Relaxed crystal structures

ZrFe4Co6Pd (P4/mmm), relaxed in PBE:
{"group": "P4/mmm", "cell": {"a": 4.011, "c": 9.292}, "sites": [["Zr", "1a", 0, 0, 0], ["Pd", "1c", 0.5, 0.5, 0], ["Co", "4i", 0, 0.5, 0.2012], ["Fe", "2g", 0, 0, 0.3457], ["Fe", "2h", 0.5, 0.5, 0.3429], ["Co", "2e", 0, 0.5, 0.5]]}

LiZrFe4Co6 (P4/mmm), relaxed in PBE:
{"group": "P4/mmm", "cell": {"a": 4.053, "c": 8.965}, "sites": [["Zr", "1a", 0, 0, 0], ["Li", "1c", 0.5, 0.5, 0], ["Co", "4i", 0, 0.5, 0.1921], ["Fe", "2g", 0, 0, 0.3422], ["Fe", "2h", 0.5, 0.5, 0.3384], ["Co", "2e", 0, 0.5, 0.5]]}

ZrFe4Co6Au (P4/mmm), relaxed in PBE:
{"group": "P4/mmm", "cell": {"a": 4.055, "c": 9.222}, "sites": [["Zr", "1a", 0, 0, 0], ["Au", "1c", 0.5, 0.5, 0], ["Co", "4i", 0, 0.5, 0.2017], ["Fe", "2g", 0, 0, 0.3467], ["Fe", "2h", 0.5, 0.5, 0.3428], ["Co", "2e", 0, 0.5, 0.5]]}

ZrFe4Co6Cu (P4/mmm), relaxed in PBE:
{"group": "P4/mmm", "cell": {"a": 4.024, "c": 9.046}, "sites": [["Zr", "1a", 0, 0, 0], ["Cu", "1c", 0.5, 0.5, 0], ["Co", "4i", 0, 0.5, 0.1929], ["Fe", "2g", 0, 0, 0.3433], ["Fe", "2h", 0.5, 0.5, 0.3381], ["Co", "2e", 0, 0.5, 0.5]]}

ZrFe6Co4Zn (P-4m2), relaxed in PBE:
{"group": "P-4m2", "cell": {"a": 4.056, "c": 8.953}, "sites": [["Zr", "1a", 0, 0, 0], ["Zn", "1b", 0.5, 0.5, 0], ["Fe", "2g", 0, 0.5, 0.1938], ["Co", "2g", 0, 0.5, 0.8097], ["Fe", "2e", 0, 0, 0.3431], ["Fe", "2f", 0.5, 0.5, 0.3394], ["Co", "2g", 0, 0.5, 0.5011]]}
